Relaxed structures from a DFT study of HfI3 (P63/mcm)

They can include metastable forms and reference structures, such as a clean host or a free molecule. Learned potentials proposed many of the starting structures, and made any amorphous part.

A crystal (HfI3), relaxed in rev-vdW-DF2:
{"group": "P6_3/mcm", "cell": {"a": 7.363, "c": 6.455}, "sites": [["Hf", "2b", 0, 0, 0], ["I", "6g", 0, 0.3261, 0.25]]}

A crystal (HfI3), relaxed in rev-vdW-DF2:
{"group": "Pmmn", "origin": 2, "cell": {"a": 6.417, "b": 12.659, "c": 7.348}, "sites": [["Hf", "4f", 0.0001, 0.25, 0.7499], ["I", "2a", 0.25, 0.25, 0.4226], ["I", "2b", 0.25, 0.75, 0.9229], ["I", "4e", 0.25, 0.0853, 0.9132], ["I", "4e", 0.25, 0.5854, 0.4133]]}
